Relaxed crystal structures

Li2ZnSb (F-43m), relaxed in r2SCAN:
{"group": "F-43m", "cell": {"a": 6.696}, "sites": [["Sb", "4a", 0, 0, 0], ["Zn", "4c", 0.25, 0.25, 0.25], ["Li", "4b", 0.5, 0.5, 0.5], ["Li", "4d", 0.75, 0.75, 0.75]]}

Li2ZnSb (Fm-3m), relaxed in r2SCAN:
{"group": "Fm-3m", "cell": {"a": 6.533}, "sites": [["Sb", "4a", 0, 0, 0], ["Zn", "4b", 0.5, 0.5, 0.5], ["Li", "8c", 0.25, 0.25, 0.25]]}

Th2ZnSb2N2 (P-4m2), relaxed in r2SCAN:
{"group": "P-4m2", "cell": {"a": 4.121, "c": 9.66}, "sites": [["Th", "2g", 0, 0.5, 0.1172], ["Zn", "1d", 0, 0, 0.5], ["Sb", "2g", 0, 0.5, 0.6639], ["N", "1a", 0, 0, 0], ["N", "1b", 0.5, 0.5, 0]]}

Th2Zn4Sb3N2 (I4/mmm), relaxed in r2SCAN:
{"group": "I4/mmm", "cell": {"a": 4.204, "c": 26.603}, "sites": [["Sb", "2a", 0, 0, 0], ["Zn", "8g", 0, 0.5, 0.0693], ["Sb", "4e", 0, 0, 0.3668], ["Th", "4e", 0, 0, 0.2087], ["N", "4d", 0, 0.5, 0.25]]}

Th2Zn3Sb3N2 (Imm2), relaxed in r2SCAN:
{"group": "Imm2", "cell": {"a": 4.186, "b": 4.134, "c": 26.278}, "sites": [["Sb", "2a", 0, 0, 0], ["Sb", "2a", 0, 0, 0.6328], ["Sb", "2a", 0, 0, 0.3761], ["Zn", "2b", 0, 0.5, 0.0687], ["Zn", "2b", 0, 0.5, 0.5642], ["Zn", "2b", 0, 0.5, 0.9336], ["Th", "2a", 0, 0, 0.2126], ["Th", "2a", 0, 0, 0.7976], ["N", "2b", 0, 0.5, 0.2539], ["N", "2b", 0, 0.5, 0.7539]]}

Th2ZnSb2N2 (C2), relaxed in r2SCAN:
{"group": "C2", "cell": {"a": 5.948, "b": 6.004, "c": 8.771, "beta": 98.65}, "sites": [["Th", "4c", 0.2249, 0, 0.374], ["Zn", "2a", 0, 0.1237, 0], ["Sb", "4c", 0.1593, 0.5046, 0.1391], ["N", "2b", 0, 0.2484, 0.5], ["N", "2b", 0, 0.7516, 0.5]]}

Ba4Zn2SiSb3 (Cm), relaxed in PBEsol:
{"group": "Im", "cell": {"a": 13.963, "b": 6.769, "c": 7.068, "beta": 90.58}, "sites": [["Zn", "4b", 0.002, 0.2359, 0.003], ["Si", "2a", 0.1018, 0, 0.1902], ["Sb", "2a", 0.8843, 0, 0.7824], ["Sb", "2a", 0.3858, 0, 0.6967], ["Sb", "2a", 0.6035, 0, 0.285], ["Ba", "2a", 0.3538, 0, 0.2017], ["Ba", "2a", 0.6321, 0, 0.7862], ["Ba", "2a", 0.1307, 0, 0.6867], ["Ba", "2a", 0.8596, 0, 0.2873]]}

Ba2ZnSb (Fm-3m), relaxed in r2SCAN:
{"group": "Fm-3m", "cell": {"a": 8.323}, "sites": [["Sb", "4a", 0, 0, 0], ["Zn", "4b", 0.5, 0.5, 0.5], ["Ba", "8c", 0.25, 0.25, 0.25]]}

Sr4Zn2SiSb3 (Cm), relaxed in PBEsol:
{"group": "Im", "cell": {"a": 13.334, "b": 6.583, "c": 6.773, "beta": 90.37}, "sites": [["Zn", "4b", 0.002, 0.2351, 0.003], ["Si", "2a", 0.1061, 0, 0.2003], ["Sb", "2a", 0.8788, 0, 0.7714], ["Sb", "2a", 0.3796, 0, 0.7083], ["Sb", "2a", 0.6081, 0, 0.2738], ["Sr", "2a", 0.3522, 0, 0.205], ["Sr", "2a", 0.6315, 0, 0.7851], ["Sr", "2a", 0.1301, 0, 0.6816], ["Sr", "2a", 0.8582, 0, 0.2861]]}

Ba4Zn2SiSb3 (Cm), relaxed in r2SCAN:
{"group": "Im", "cell": {"a": 14.17, "b": 6.883, "c": 7.179, "beta": 90.5}, "sites": [["Zn", "4b", 0.002, 0.235, 0.003], ["Si", "2a", 0.1006, 0, 0.1859], ["Sb", "2a", 0.8848, 0, 0.7826], ["Sb", "2a", 0.3864, 0, 0.6952], ["Sb", "2a", 0.6031, 0, 0.2859], ["Ba", "2a", 0.3542, 0, 0.2008], ["Ba", "2a", 0.6323, 0, 0.7857], ["Ba", "2a", 0.1308, 0, 0.6855], ["Ba", "2a", 0.8587, 0, 0.2871]]}
